Relaxed structures: Fm-3m Al(110) on P21/m Nb2Se3(10-1)

6 cells of Al(110) on 2 of Nb2Se3(10-1), with [1-1-1] along [010]; the film is strained by +2.3% and +0.2% in the plane and −0.7% along its normal. The learned potential PET-MAD placed the film on the substrate, for up to three pairs of terminations. DFT then relaxed up to 6 Å on each side of the interface, with the rest of the substrate held and the rest of the film rigid, and the same atoms of each slab alone.

The interface (Al54Nb16Se24), relaxed in r2SCAN+rVV10:
94
Lattice="6.9056 0 0 0 9.9641 0 0 0 35.84" pbc="T T F"
Se 2.59 6.445 6.54
Se 6.043 6.445 6.54
Se 0.869 9.724 6.677
Se 4.322 9.724 6.677
Se 0.869 3.458 7.038
Se 4.322 3.458 7.038
Nb 2.596 1.621 7.507
Nb 6.049 1.621 7.507
Nb 2.592 8.319 8.251
Nb 6.045 8.319 8.251
Nb 0.862 5.904 8.382
Nb 4.315 5.904 8.382
Nb 0.866 2.658 9.552
Nb 4.319 2.658 9.552
Se 2.592 0.767 9.844
Se 6.045 0.767 9.844
Se 0.866 7.795 10.051
Se 4.319 7.795 10.051
Se 2.595 4.665 10.198
Se 6.047 4.665 10.198
Se 4.315 2.548 12.444
Se 0.863 2.513 12.558
Se 2.56 9.349 12.641
Se 6.038 9.368 12.565
Se 0.854 6.37 12.93
Se 4.315 6.393 12.897
Nb 2.595 4.502 13.219
Nb 6.025 4.508 13.216
Nb 2.802 1.324 14.239
Nb 5.821 1.293 14.249
Nb 0.756 8.679 14.384
Nb 4.357 8.738 14.371
Nb 4.303 5.505 15.278
Nb 0.834 5.486 15.355
Se 6.008 3.627 15.732
Se 2.6 3.653 15.754
Se 0.857 0.707 15.919
Se 2.584 7.45 15.971
Se 6.019 7.47 16.056
Se 4.322 0.57 16.206
Al 3.181 2.224 18.327
Al 5.447 3.848 18.321
Al 0.835 5.524 18.303
Al 5.449 8.861 18.324
Al 0.858 0.564 18.41
Al 3.122 7.257 18.409
Al 0.852 3.058 19.647
Al 3.152 4.731 19.631
Al 5.462 1.399 19.692
Al 5.437 6.353 19.673
Al 0.83 8.023 19.697
Al 3.154 9.714 19.697
Al 0.844 0.57 21.129
Al 3.151 2.239 21.095
Al 5.442 3.882 21.094
Al 0.845 5.537 21.073
Al 3.145 7.208 21.132
Al 5.443 8.867 21.101
Al 0.838 3.065 22.442
Al 3.142 4.71 22.448
Al 5.438 1.394 22.465
Al 5.461 6.384 22.459
Al 0.837 8.024 22.458
Al 3.149 9.704 22.466
Al 0.841 0.566 23.852
Al 3.143 2.227 23.852
Al 5.445 3.888 23.852
Al 0.841 5.548 23.852
Al 3.143 7.209 23.852
Al 5.445 8.87 23.852
Al 5.444 1.395 25.278
Al 0.841 3.055 25.278
Al 3.142 4.716 25.278
Al 5.444 6.377 25.278
Al 0.841 8.037 25.278
Al 3.142 9.698 25.278
Al 0.841 0.564 26.631
Al 3.143 2.224 26.631
Al 5.445 3.885 26.631
Al 0.841 5.545 26.631
Al 3.143 7.206 26.631
Al 5.445 8.867 26.631
Al 5.438 1.389 28.099
Al 0.834 3.05 28.099
Al 3.136 4.71 28.099
Al 5.438 6.371 28.099
Al 0.834 8.031 28.099
Al 3.136 9.692 28.099
Al 0.835 0.558 29.382
Al 3.137 2.219 29.382
Al 5.439 3.879 29.382
Al 0.835 5.54 29.382
Al 3.137 7.201 29.382
Al 5.439 8.861 29.382

The strained slab of Fm-3m Al(110) alone (Al54), relaxed in r2SCAN+rVV10:
54
Lattice="6.9056 0 0 0 9.9641 0 0 0 25.6" pbc="T T F"
Al 0.816 0.61 7.236
Al 3.118 2.271 7.236
Al 5.42 3.932 7.236
Al 0.816 5.592 7.236
Al 3.118 7.253 7.236
Al 5.419 8.914 7.236
Al 5.419 1.441 8.578
Al 0.816 3.102 8.578
Al 3.118 4.763 8.578
Al 5.42 6.423 8.578
Al 0.816 8.084 8.578
Al 3.118 9.745 8.578
Al 0.816 0.612 9.991
Al 3.118 2.272 9.992
Al 5.42 3.933 9.991
Al 0.816 5.594 9.992
Al 3.118 7.254 9.992
Al 5.42 8.915 9.992
Al 5.42 1.443 11.361
Al 0.817 3.103 11.361
Al 3.119 4.764 11.361
Al 5.42 6.425 11.361
Al 0.817 8.085 11.361
Al 3.119 9.746 11.361
Al 0.818 0.614 12.793
Al 3.12 2.275 12.793
Al 5.422 3.935 12.793
Al 0.818 5.596 12.793
Al 3.12 7.256 12.793
Al 5.422 8.917 12.793
Al 5.421 1.442 14.219
Al 0.817 3.103 14.219
Al 3.119 4.764 14.219
Al 5.421 6.425 14.219
Al 0.817 8.085 14.219
Al 3.119 9.746 14.219
Al 0.818 0.611 15.571
Al 3.12 2.272 15.571
Al 5.422 3.933 15.571
Al 0.818 5.593 15.571
Al 3.12 7.254 15.571
Al 5.422 8.915 15.571
Al 5.415 1.437 17.039
Al 0.811 3.097 17.039
Al 3.113 4.758 17.039
Al 5.415 6.418 17.039
Al 0.811 8.079 17.039
Al 3.113 9.74 17.039
Al 0.812 0.606 18.323
Al 3.114 2.266 18.323
Al 5.416 3.927 18.323
Al 0.812 5.588 18.323
Al 3.114 7.248 18.323
Al 5.416 8.909 18.323
